Relaxed structures: amorphous SiO2/HfO2 with an oxide layer of 75% Te and 25% Ti

Each slab has the added oxide between SiO2 below and HfO2 above. Learned potentials melted, quenched and relaxed it. DFT then relaxed only its middle, for up to 12 steps.

A slab (Hf24O112Si24Te6Ti2), relaxed in r2SCAN:
168
Lattice="10.5 0 0 0 10.5 0 0 0 30" pbc="T T F"
O 8.064 9.692 5.276
O 6.904 7.275 5.517
O 8.141 2.042 5.717
O 1.685 6.778 5.787
O 9.667 7.594 5.792
O 1.143 9.414 5.781
O 4.306 6.373 5.914
Si 8.178 8.204 5.981
O 1.596 1.596 6.095
O 2.412 4.269 6.155
Si 8.206 0.493 6.271
Si 0.683 7.931 6.315
Si 2.838 5.842 6.441
O 10.346 3.455 6.47
Si 5.647 7.048 6.569
Si 0.858 0.258 6.663
Si 1.409 3.101 6.728
O 9.749 0.4 6.785
Si 8.802 3.103 6.794
O 8.108 4.556 6.969
O 5.395 8.51 7.299
O 6.993 0.261 7.366
O 7.948 8.412 7.602
O 6.148 6.028 7.718
O 0.767 7.976 7.945
O 2.857 6.079 8.035
Si 6.639 9.309 8.034
O 4.41 2.275 8.115
O 8.52 2.298 8.19
O 1.36 10.481 8.186
O 1.627 2.932 8.315
Si 7.375 5.182 8.286
Si 0.899 9.18 9.036
Si 3.113 2.704 9.078
O 8.546 5.987 9.092
Si 5.471 3.052 9.215
O 6.852 3.969 9.22
Si 2.227 6.681 9.428
O 0.825 5.819 9.468
O 6.113 9.4 9.563
O 4.126 3.878 9.74
O 2.075 8.305 9.811
Te 9.804 2.327 10.004
O 10.128 9.33 10.016
O 5.907 1.803 10.115
Si 9.831 5.715 10.064
O 2.7 1.779 10.347
O 9.608 4.163 10.547
O 3.273 6.245 10.58
O 7.832 8.314 10.947
O 8.4 1.751 11.074
Si 6.465 9.124 11.132
O 9.862 6.871 11.217
Si 9.397 8.435 11.213
Si 6.819 1.575 11.41
O 2.229 4.038 11.555
O 0.454 2.088 11.673
Si 2.025 2.441 11.702
Si 3.296 5.226 11.818
O 6.633 0.051 11.873
O 5.518 8.247 12.122
O 4.797 4.789 12.287
O 6.379 2.612 12.531
O 9.579 9.282 12.569
O 2.803 2.012 13.044
O 2.563 6.003 13.05
Si 5.747 3.901 13.282
O 0.815 7.914 13.719
Si 5.029 8.236 13.687
O 3.405 8.432 13.659
O 7.053 4.674 13.861
Si 2.301 7.309 13.927
O 8.648 7.33 14.242
O 4.751 3.281 14.412
O 5.676 9.552 14.418
Si 3.312 2.526 14.511
Te 9.809 8.789 14.454
O 5.313 6.938 14.612
Ti 8.346 5.591 14.854
O 2.23 3.545 15.189
O 10.052 4.956 15.255
O 3.409 1.188 15.403
O 2.202 6.693 15.438
Ti 1.318 4.996 15.829
O 7.042 0.711 16.008
O 2.038 9.432 16.202
Te 5.683 9.846 16.325
O 7.518 5.716 16.373
Te 8.164 2.167 16.518
O 10.227 8.041 16.506
Hf 5.587 6.493 16.595
O 6.8 8.393 16.629
Te 2.037 0.702 16.799
O 9.662 1.135 16.755
O 4.639 4.888 17.153
Hf 1.655 7.699 17.272
O 4.152 7.801 17.324
O 1.512 5.555 17.466
O 3.548 0.579 17.866
Te 8.929 7.789 18.216
O 7.945 2.22 18.367
O 0.961 10.391 18.591
O 8.745 9.638 18.713
O 0.103 7.135 18.815
O 0.214 2.706 18.905
O 5.939 6.424 18.86
Hf 9.769 1.022 19.039
O 5.861 9.824 18.966
Hf 4.51 4.59 19.114
O 2.317 8.135 19.106
O 5.474 2.738 19.171
O 2.833 3.702 19.337
Hf 4.426 7.993 19.368
Hf 4.476 0.934 19.598
O 3.504 6.232 20.062
O 8.118 4.508 20.225
O 8.265 7.777 20.19
Hf 7.107 2.799 20.421
Hf 1.44 2.884 20.416
Hf 1.492 6.475 20.4
O 3.748 9.604 20.366
O 8.269 1.027 20.486
O 2.806 1.321 20.542
Hf 7.22 9.722 20.453
Hf 1.773 9.898 20.452
Hf 7.072 6.144 20.563
O 0.367 0.974 20.921
O 5.671 4.59 20.964
O 0.682 4.727 20.969
O 5.835 8.049 20.993
O 5.874 0.999 21.055
O 0.727 8.19 21.08
O 1.733 2.853 22.63
O 6.989 2.85 22.638
O 1.738 6.349 22.629
O 6.988 6.343 22.634
O 1.733 9.847 22.629
O 6.982 9.853 22.636
O 4.458 2.849 22.823
O 9.709 2.854 22.834
O 4.461 6.349 22.831
O 9.71 6.353 22.826
O 9.703 9.85 22.821
O 4.457 9.852 22.831
Hf 0.319 1.1 23.109
Hf 5.574 1.102 23.121
Hf 0.324 4.604 23.115
Hf 5.575 4.599 23.117
Hf 0.323 8.103 23.111
Hf 5.571 8.101 23.117
Hf 2.985 2.849 24.213
Hf 8.237 2.851 24.224
Hf 2.985 6.349 24.217
Hf 8.238 6.35 24.219
Hf 2.982 9.849 24.216
Hf 8.237 9.849 24.218
O 1.686 1.1 24.582
O 4.128 1.104 24.642
O 6.939 1.104 24.597
O 9.381 1.095 24.637
O 1.688 4.605 24.592
O 4.13 4.595 24.637
O 6.94 4.599 24.596
O 9.383 4.605 24.642
O 1.69 8.102 24.586
O 4.131 8.099 24.642
O 6.942 8.099 24.588
O 9.384 8.102 24.639

A slab (Hf24O112Si24Te6Ti2), relaxed in r2SCAN:
168
Lattice="10.5 0 0 0 10.5 0 0 0 30" pbc="T T F"
O 3.106 8.949 5.31
O 0.48 10.253 5.339
O 5.95 8.423 5.462
O 4.925 0.256 5.791
O 8.492 9.428 5.898
O 8.967 1.576 6.04
Si 4.584 9.181 5.988
Si 1.683 9.349 6.033
O 7.892 6.78 6.136
Si 9.61 0.079 6.218
Si 7.364 8.308 6.306
O 0.907 7.991 6.427
O 6.48 2.259 6.554
O 8.209 4.13 6.73
O 10.202 5.732 6.849
Si 5.309 1.259 6.995
Si 8.014 2.541 6.962
Si 8.597 5.654 7.08
O 2.145 10.183 7.345
O 3.987 2.076 7.363
Si 0.682 6.831 7.505
O 4.511 8.769 7.582
O 10.131 0.107 7.775
O 2.105 6.207 7.877
O 7.072 8.589 7.889
Si 1.116 0.447 8.338
O 5.833 0.377 8.258
O 1.533 2.036 8.323
O 8.243 2.182 8.534
Si 5.747 9.278 8.528
Si 3.064 2.583 8.562
O 3.358 4.165 8.629
O 8.265 6.064 8.63
O 0.012 7.313 8.91
Si 2.675 5.5 9.196
Si 9.459 6.194 9.688
O 9.535 4.497 9.842
O 3.731 1.868 9.875
Si 8.727 3.069 9.871
O 5.485 8.626 9.948
O 1.261 10.454 9.871
O 3.923 6.16 10.102
O 1.433 5.445 10.237
O 9.738 2.094 10.692
O 7.361 3.175 10.783
O 8.958 6.954 11.025
Si 4.045 1.278 11.343
Te 4.922 4.914 11.295
O 6.497 6.134 11.426
Si 5.383 8.885 11.534
Si 1.439 10.432 11.481
O 4.862 10.403 11.539
O 3.083 4.176 11.74
Si 1.815 5.175 11.808
O 1.935 8.971 11.889
O 2.561 1.03 11.976
O 5.207 2.229 12.002
Si 7.642 7.127 11.987
Si 9.476 1.437 12.146
Si 6.838 2.37 12.118
O 6.9 8.592 12.081
O 0.013 0.204 12.24
O 7.868 1.091 12.253
O 0.46 4.556 12.394
O 4.326 8.029 12.412
O 2.176 6.51 12.602
Si 2.748 7.993 12.892
O 4.845 5.195 13.251
O 9.765 2.467 13.373
O 7.011 3.263 13.431
O 8.201 6.855 13.487
Si 0.009 3.85 13.755
O 2.509 8.355 14.425
O 1.366 3.429 14.556
Te 6.051 4.57 14.63
O 9.532 4.855 14.572
Si 9.038 6.397 14.821
O 10.254 7.351 15.239
O 4.885 3.224 15.292
Te 9.483 9.651 15.694
O 2.116 5.784 15.789
O 5.132 5.947 15.95
O 7.859 6.428 15.981
O 7.285 1.206 16.141
Te 2.138 3.99 16.205
Te 6.207 7.476 16.196
Hf 1.829 7.701 16.224
O 9.902 0.929 16.278
Te 8.711 2.481 16.421
O 4.066 0.625 16.745
Hf 5.526 1.944 16.722
O 8.016 9.144 16.742
O 0.475 9.222 16.788
O 3.664 8.445 16.931
O 7.036 3.569 17.018
O 0.472 3.901 17.016
Ti 3.895 9.827 18.003
O 6.308 7.504 18.064
O 9.016 2.515 18.339
O 1.582 7.488 18.289
O 5.23 2.462 18.627
O 5.737 10.257 18.631
O 2.208 10.256 18.743
O 2.344 2.642 18.819
O 2.35 5.014 18.815
O 9.223 7.868 18.759
O 9.205 10.366 18.83
O 9.159 5.012 18.884
Hf 7.553 9.114 18.923
Hf 7.364 3.999 19.041
O 5.506 4.938 18.964
Hf 0.399 9.075 19.028
Hf 0.523 3.948 19.083
Ti 3.864 3.825 19.444
O 3.962 7.681 19.919
Hf 2.232 6.645 20.117
Hf 2.19 1.211 20.25
Hf 9.125 1.276 20.223
Hf 5.583 6.576 20.207
Hf 5.613 1.163 20.26
O 7.365 2.455 20.3
Hf 9.182 6.547 20.259
O 0.301 2.442 20.351
O 7.293 7.745 20.389
O 0.509 7.765 20.567
O 3.93 0.065 20.666
O 3.949 2.587 20.747
O 0.464 5.245 20.664
O 7.418 5.25 20.707
O 0.456 10.472 20.676
O 7.38 10.453 20.656
O 3.863 5.246 20.773
O 2.16 1.139 22.356
O 5.661 1.138 22.359
O 9.162 1.139 22.359
O 2.163 6.39 22.365
O 5.662 6.386 22.362
O 9.165 6.39 22.362
O 2.165 3.863 22.554
O 5.664 3.859 22.556
O 9.165 3.863 22.559
O 2.165 9.111 22.557
O 5.665 9.11 22.553
O 9.163 9.111 22.556
Hf 0.414 4.978 22.846
Hf 3.915 4.977 22.844
Hf 7.414 4.975 22.844
Hf 0.413 10.226 22.84
Hf 3.915 10.224 22.839
Hf 7.415 10.226 22.842
Hf 2.164 2.388 23.942
Hf 5.663 2.388 23.945
Hf 9.164 2.388 23.945
Hf 2.163 7.64 23.949
Hf 5.663 7.639 23.946
Hf 9.163 7.639 23.946
O 0.413 1.093 24.312
O 3.913 1.092 24.31
O 7.415 1.092 24.316
O 0.413 6.344 24.32
O 3.915 6.343 24.318
O 7.414 6.343 24.315
O 0.416 3.533 24.369
O 3.914 3.534 24.369
O 7.412 3.533 24.371
O 0.413 8.787 24.369
O 3.915 8.785 24.37
O 7.412 8.784 24.37

A slab (Hf24O112Si24Te6Ti2), relaxed in r2SCAN:
168
Lattice="10.5 0 0 0 10.5 0 0 0 30" pbc="T T F"
O 5.563 3.87 5.355
O 8.309 4.967 5.37
O 2.836 3.386 5.59
O 0.028 6.51 5.629
O 0.514 9.245 5.745
O 0.252 3.848 5.853
O 1.137 1.319 6.047
Si 7.028 4.199 6.057
Si 9.777 5.136 6.091
O 6.629 0.207 6.25
Si 4.324 3.213 6.231
O 9.182 0.542 6.269
O 7.637 2.713 6.266
Si 1.472 2.885 6.326
O 4.456 1.588 6.36
O 4.326 9.26 6.409
Si 0.607 7.782 6.459
Si 0.201 0.11 6.58
Si 5.103 0.162 6.802
Si 7.81 1.194 6.765
O 2.194 7.564 6.777
Si 3.623 8.075 7.348
O 6.644 5.121 7.352
O 4.559 6.758 7.561
O 4.365 4.037 7.654
O 9.522 5.233 7.679
O 10.154 7.907 7.782
O 1.792 2.909 7.918
Si 5.218 5.362 8.12
O 0.399 10.289 8.201
O 5.194 0.178 8.409
O 7.838 1.337 8.367
O 3.38 8.829 8.773
Si 10.381 8.952 9.014
Si 9.494 5.002 9.249
O 10.159 2.012 9.339
O 8.334 3.86 9.304
Si 1.017 2.912 9.397
Si 8.563 2.267 9.452
Si 4.502 9.726 9.481
O 0.496 4.438 9.629
O 5.468 5.353 9.72
O 9.096 9.343 9.942
O 1.035 8.395 9.99
O 5.613 8.741 10.126
O 9.186 6.198 10.297
O 3.715 0.044 10.609
O 1.808 2.381 10.741
O 7.916 2.032 10.916
Si 5.621 5.244 11.333
Si 1.105 7.973 11.546
Si 8.893 9.227 11.552
Si 5.878 8.358 11.667
O 1.242 6.39 11.819
O 9.487 4.033 11.877
O 6.847 4.305 11.889
O 4.253 4.678 11.95
O 5.767 6.765 11.926
Si 8.08 3.236 12.017
Ti 9.984 5.799 12.006
O 7.433 8.683 11.967
O 10.055 8.199 12.093
Si 3.394 10.016 12.099
O 2.216 8.903 12.246
O 9.108 0.069 12.37
Si 1.829 2.112 12.37
O 4.768 9.214 12.54
O 2.859 0.88 12.803
O 0.392 1.756 13.021
O 2.329 3.432 13.151
O 8.276 2.367 13.401
Si 3.635 4.353 13.425
Si 9.441 1.193 13.489
O 9.544 6.072 13.708
O 4.816 3.409 14.102
O 3.256 5.664 14.273
O 6.514 9.829 14.692
Te 7.926 8.736 14.872
O 9.427 0.53 14.954
Te 4.696 7.053 15.03
O 6.871 7.146 15.337
Te 5.751 2.403 15.408
Te 0.079 5.593 15.435
O 0.444 7.384 15.759
O 7.047 3.599 15.942
O 5.109 5.553 16.068
O 8.917 5.502 16.301
O 4.347 8.139 16.495
O 1.458 2.628 16.686
Hf 6.992 5.532 16.741
O 8.389 9.133 16.694
Ti 9.632 0.199 16.849
Te 2.532 1.069 16.764
O 4.533 2.69 16.799
O 0.991 10.497 16.856
O 1.096 5.509 17.405
O 9.072 1.702 17.562
Te 1.104 7.371 17.974
O 6.634 6.941 18.251
O 3.327 9.79 18.362
O 6.545 4.374 18.514
O 3.073 6.971 18.476
O 9.672 6.996 18.486
O 2.907 1.742 18.564
O 6.405 1.824 18.643
Hf 1.22 3.436 18.586
Hf 4.669 8.28 18.58
O 9.681 9.759 18.577
O 9.795 4.143 18.729
O 6.4 9.494 18.684
O 3.082 4.271 18.759
Hf 8.129 2.932 18.938
Hf 4.716 2.99 18.941
Hf 8.155 8.362 18.884
O 0.669 1.802 19.655
O 1.14 6.783 19.947
Hf 2.999 0.24 20.105
Hf 6.408 0.399 20.135
Hf 3.001 5.734 20.127
Hf 9.861 5.651 20.134
Hf 10.006 0.351 20.211
Hf 6.465 5.726 20.156
O 4.803 6.88 20.19
O 8.262 1.538 20.321
O 4.621 1.571 20.375
O 8.137 6.869 20.392
O 4.824 4.318 20.581
O 8.119 4.294 20.613
O 1.202 4.393 20.57
O 4.623 9.53 20.569
O 8.15 9.529 20.613
O 1.239 9.769 20.624
O 2.937 0.238 22.259
O 6.442 0.236 22.258
O 9.94 0.24 22.259
O 2.946 5.489 22.272
O 6.445 5.488 22.272
O 9.947 5.493 22.278
O 2.941 2.962 22.463
O 6.444 2.961 22.46
O 9.943 2.965 22.467
O 2.946 8.209 22.456
O 6.444 8.207 22.456
O 9.944 8.211 22.464
Hf 1.195 9.327 22.74
Hf 4.694 9.325 22.738
Hf 8.193 9.324 22.742
Hf 1.194 4.079 22.76
Hf 4.693 4.077 22.752
Hf 8.193 4.079 22.757
Hf 2.94 1.487 23.847
Hf 6.442 1.487 23.845
Hf 9.94 1.487 23.848
Hf 2.947 6.742 23.854
Hf 6.444 6.74 23.855
Hf 9.947 6.744 23.86
O 1.189 0.192 24.215
O 4.692 0.194 24.21
O 8.19 0.192 24.215
O 1.202 5.446 24.235
O 4.697 5.445 24.227
O 8.194 5.445 24.232
O 1.191 2.633 24.281
O 4.691 2.634 24.276
O 8.19 2.634 24.279
O 1.198 7.89 24.274
O 4.695 7.89 24.275
O 8.193 7.888 24.276

A slab (Hf24O112Si24Te6Ti2), relaxed in r2SCAN:
168
Lattice="10.5 0 0 0 10.5 0 0 0 30" pbc="T T F"
O 8.124 0.929 5.31
O 9.106 3.44 5.511
O 7.974 6.078 5.454
O 7.489 8.835 5.527
O 5.513 0.102 5.623
O 0.269 1.223 5.582
Si 9.298 1.867 5.948
Si 7.098 10.354 5.972
O 2.879 0.58 6.122
O 4.642 2.486 6.215
Si 8.251 4.642 6.232
O 5.643 7.14 6.247
Si 7.268 7.373 6.207
O 6.774 4.021 6.432
O 1.047 9.253 6.387
Si 1.318 0.357 6.502
Si 4.408 0.924 6.506
O 4.247 4.987 6.469
O 2.831 7.26 6.566
Si 5.257 3.793 6.901
Si 4.265 6.544 6.889
Si 1.547 7.996 7.293
O 7.22 0.104 7.584
O 9.171 1.807 7.568
O 9.016 5.047 7.622
O 0.276 7.023 7.575
O 8.074 7.434 7.641
O 1.049 0.831 8.039
O 4.71 0.629 8.097
Si 9.333 6.546 8.196
O 5.75 8.758 8.4
O 5.366 3.629 8.514
O 4.401 6.579 8.511
Si 6.03 10.327 8.637
Si 10.263 1.562 8.721
O 2.059 8.61 8.7
O 0.197 3.089 9.114
O 2.837 3.448 9.074
Si 5.288 7.603 9.42
Si 4.329 3.505 9.718
O 9.253 6.534 9.803
O 9.592 0.748 9.918
Si 1.483 3.392 10.016
O 6.695 7.202 10.134
O 6.355 0.045 10.209
Si 2.568 8.464 10.246
O 4.156 8.147 10.446
O 4.462 2.181 10.656
O 4.601 4.774 10.691
Si 8.238 7.416 10.703
O 8.984 8.881 10.703
O 1.547 2.052 10.921
O 1.352 4.72 10.932
O 2.388 9.943 10.86
O 1.746 7.328 11.075
Si 9.402 10.364 11.242
Si 1.784 0.674 11.689
Si 6.555 10.356 11.82
Si 1.717 5.943 11.942
O 0.282 0.093 12.127
O 8.111 0.273 12.16
O 8.789 3.617 12.204
Si 4.404 1.948 12.261
Si 4.556 4.971 12.301
O 8.078 7.003 12.252
O 6.235 8.851 12.346
O 5.618 0.923 12.623
O 3.006 1.164 12.709
O 3.129 5.623 12.653
O 5.654 6.07 12.724
O 4.628 3.433 12.928
Si 6.651 7.356 12.977
O 0.712 6.148 13.221
Te 8.655 3.339 13.961
O 0.069 3.727 14.507
O 6.782 7.532 14.544
O 7.969 4.972 14.613
O 0.836 0.035 15.014
Te 9.944 9.256 15.042
Te 0.519 5.498 15.065
O 2.259 5.164 15.59
Te 2.548 0.793 15.745
Te 6.387 0.204 15.775
O 5.12 4.433 15.813
O 4.909 1.434 15.919
Hf 6.689 6.03 15.92
O 3.151 9.578 16.144
O 8.805 10.312 16.107
O 10.485 8.017 16.286
O 4.825 6.862 16.571
O 7.277 1.642 16.659
Ti 5.812 3.087 16.834
O 7.919 7.006 16.976
Hf 3.675 5.246 17.203
O 6.011 9.528 17.168
O 1.864 1.395 17.339
O 7.23 4.234 17.257
O 9.833 2.75 17.623
Hf 3.93 8.39 17.652
Hf 9.087 0.891 17.978
O 4.554 3.257 18.057
O 10.185 5.787 18.053
O 2.627 6.919 18.144
Hf 9.342 7.652 18.206
O 2.256 4.338 18.37
O 9.978 9.597 18.356
Hf 8.791 4.277 18.683
O 4.032 10.042 18.841
Hf 1.105 2.65 18.89
O 7.415 0.523 19.007
O 4.778 5.45 19.068
O 5.313 7.859 19.051
Ti 6.385 9.375 19.223
O 7.807 8.394 19.379
O 0.031 1.108 19.52
Hf 1.253 5.83 19.561
O 7.683 5.76 19.55
O 8.144 2.875 19.929
O 0.073 4.133 19.858
O 0.267 7.633 19.858
O 2.72 2.134 20.036
Hf 4.037 3.768 20.125
Te 6.057 6.312 20.328
Hf 0.206 9.71 20.36
Hf 3.812 0.491 20.541
O 5.277 2.073 20.564
Hf 7.163 1.434 20.798
O 2.474 4.868 20.905
O 5.789 10.068 20.926
O 2.139 9.947 21.027
O 5.686 4.548 21.103
O 9.008 10.107 21.149
O 0.403 0.756 22.723
O 3.903 0.763 22.719
O 7.403 0.764 22.721
O 0.407 6.006 22.726
O 3.904 6.015 22.724
O 7.403 6.016 22.726
O 0.405 3.481 22.917
O 3.904 3.489 22.92
O 7.407 3.49 22.914
O 0.404 8.73 22.907
O 3.905 8.737 22.921
O 7.403 8.737 22.92
Hf 2.154 4.602 23.209
Hf 5.655 4.606 23.205
Hf 9.157 4.604 23.208
Hf 2.153 9.851 23.201
Hf 5.653 9.854 23.206
Hf 9.155 9.853 23.202
Hf 0.403 2.013 24.308
Hf 3.903 2.016 24.305
Hf 7.404 2.02 24.303
Hf 0.404 7.268 24.306
Hf 3.903 7.266 24.31
Hf 7.403 7.269 24.311
O 2.152 0.721 24.673
O 5.651 0.726 24.676
O 9.153 0.723 24.674
O 2.152 3.163 24.737
O 5.656 3.166 24.729
O 9.154 3.165 24.734
O 2.156 5.973 24.68
O 5.652 5.975 24.679
O 9.154 5.975 24.679
O 2.149 8.415 24.732
O 5.654 8.417 24.738
O 9.157 8.418 24.73

A slab (Hf24O112Si24Te6Ti2), relaxed in r2SCAN:
168
Lattice="10.5 0 0 0 10.5 0 0 0 30" pbc="T T F"
O 7.371 4.934 5.398
O 4.651 5.591 5.37
O 1.428 1.684 5.645
O 9.384 2.866 5.64
O 2.756 3.813 5.606
O 6.246 7.569 5.585
O 9.777 0.232 5.91
Si 6.162 5.963 5.887
O 4.251 1.66 6.072
Si 10.389 1.69 6.214
O 6.855 2.518 6.25
Si 8.045 3.649 6.226
Si 3.29 5.213 6.189
O 2.093 6.323 6.201
O 6.211 10.37 6.211
Si 2.782 2.344 6.294
O 8.3 8.687 6.358
O 0.492 8.458 6.548
Si 6.706 8.83 6.531
Si 5.757 1.38 6.685
Si 9.676 9.382 6.793
Si 1.117 7.121 7.24
O 6.214 5.723 7.493
O 8.59 4.231 7.666
O 3.717 4.89 7.719
O 10.267 6.33 7.725
O 10.495 1.789 7.845
O 2.528 2.356 7.913
O 6.161 8.542 8.028
O 5.701 1.542 8.298
O 9.468 9.701 8.364
O 0.676 4.146 8.53
Si 9.78 4.975 8.492
Si 5.046 5.304 8.524
O 2.06 7.514 8.511
Si 1.121 2.605 8.687
O 5.174 3.917 9.383
O 4.823 6.701 9.388
Si 5.331 8.28 9.378
O 4.074 9.321 9.501
Si 5.149 2.277 9.628
Si 10.216 9.987 9.827
O 1.417 10.227 9.781
O 9.137 5.065 9.959
Si 2.081 6.79 10.033
O 3.837 1.361 10.07
O 1.468 2.628 10.281
O 2.555 5.215 10.265
Si 3.077 10.398 10.267
O 0.506 6.724 10.37
O 6.474 8.525 10.51
O 9.583 0.827 10.581
O 9.537 8.794 10.719
O 6.231 2.249 10.834
Si 1.926 3.969 11.128
Si 10.09 5.664 11.116
O 2.692 7.675 11.217
Ti 7.912 8.466 11.587
O 0.528 4.529 11.812
O 3.095 10.079 11.863
Si 8.921 0.9 12.073
Si 6.762 3.061 12.134
O 7.14 4.646 12.077
O 9.124 6.399 12.155
O 2.922 3.434 12.288
O 8.159 2.28 12.443
O 7.937 10.129 12.353
Si 2.597 8.655 12.53
O 7.065 7.35 12.851
Si 7.739 5.877 12.98
O 4.7 5.556 13.09
O 10.136 0.835 13.177
O 5.605 2.862 13.277
O 1.179 8.847 13.258
O 3.597 8.057 13.668
Te 4.106 4.026 13.753
O 8.286 5.38 14.4
Te 0.379 2.022 14.465
O 1.97 6.021 14.604
Te 10.335 5.66 14.779
O 9.863 7.498 14.851
Te 6.551 9.573 14.91
Si 3.047 7.207 14.982
Hf 0.636 9.108 15.228
O 1.115 0.603 15.366
O 8.07 0 15.492
O 9.452 2.433 15.543
O 7.197 7.957 15.693
O 4.288 6.624 15.839
O 2.228 8.305 15.88
O 5.919 1.367 16.087
O 5.233 9.325 16.25
O 10.019 5.668 16.611
Hf 7.87 1.737 16.714
Te 4.275 1.116 17.018
Hf 8.692 7.354 17.022
Ti 5.477 7.477 16.958
O 10.101 8.935 16.993
O 7.34 3.513 17.175
O 6.848 6.352 17.481
O 4.143 2.777 17.832
O 0.499 1.074 18.375
O 4.965 0.3 18.517
O 8.254 0.911 18.467
O 4.802 7.953 18.529
O 8.186 8.53 18.576
Hf 7.058 4.595 18.791
O 4.997 5.103 18.829
O 8.843 6.023 18.771
O 1.112 6.523 18.918
Hf 9.899 9.922 18.855
Te 10.468 4.962 19.159
O 1.328 9.541 19.498
O 8.729 3.581 19.665
Hf 4.169 3.546 19.797
O 2.307 2.885 19.883
O 6.205 2.989 19.919
Hf 1.434 1.142 20.128
Hf 4.811 6.672 20.222
Hf 4.864 9.737 20.192
Hf 7.937 1.81 20.31
Hf 8.095 7.439 20.37
Hf 1.374 7.787 20.435
O 9.875 8.395 20.491
O 6.758 5.761 20.644
O 3.394 8.144 20.593
O 6.268 8.243 20.61
O 9.896 0.675 20.696
O 3.24 0.341 20.782
O 6.546 0.359 20.791
O 3.388 5.295 20.772
O 10.163 5.658 20.854
O 1.345 1.631 22.417
O 4.839 1.63 22.411
O 8.348 1.633 22.409
O 1.345 6.88 22.413
O 4.843 6.881 22.413
O 8.346 6.884 22.41
O 1.343 4.358 22.607
O 4.84 4.359 22.602
O 8.342 4.361 22.603
O 1.346 9.607 22.605
O 4.841 9.609 22.609
O 8.345 9.613 22.605
Hf 3.093 0.227 22.902
Hf 6.593 0.226 22.896
Hf 10.096 0.229 22.898
Hf 3.092 5.479 22.898
Hf 6.592 5.478 22.896
Hf 10.092 5.478 22.896
Hf 1.343 2.894 23.998
Hf 4.841 2.893 23.992
Hf 8.343 2.892 23.991
Hf 1.343 8.143 23.996
Hf 4.843 8.142 23.997
Hf 8.344 8.145 23.993
O 3.094 1.604 24.371
O 6.594 1.603 24.362
O 10.093 1.603 24.368
O 3.093 4.045 24.424
O 6.59 4.043 24.418
O 10.09 4.044 24.422
O 3.092 6.853 24.368
O 6.594 6.853 24.365
O 10.094 6.855 24.365
O 3.092 9.294 24.429
O 6.593 9.294 24.422
O 10.094 9.296 24.422
